Relaxed structures from a DFT study of gaseous YF; name: yttrium monofluoride

They can include metastable forms and fragments. An ion may have rearranged or come apart. Learned potentials proposed many of the starting structures.

The neutral form of YF (1 F and 1 Y atoms, singlet), relaxed in ωB97X-D3(BJ):
2
pbc="F F F"
Y -0.138 -0.323 -0.905
F 0.138 0.323 0.905

The cation of YF (1 F and 1 Y atoms, charge +1, doublet), relaxed in ωB97X-D3(BJ):
2
pbc="F F F"
Y -0.158 -0.297 -0.883
F 0.158 0.297 0.883

The anion of YF (1 F and 1 Y atoms, charge -1, doublet), relaxed in ωB97X-D3(BJ):
2
pbc="F F F"
Y -0.144 -0.356 -0.919
F 0.144 0.356 0.919
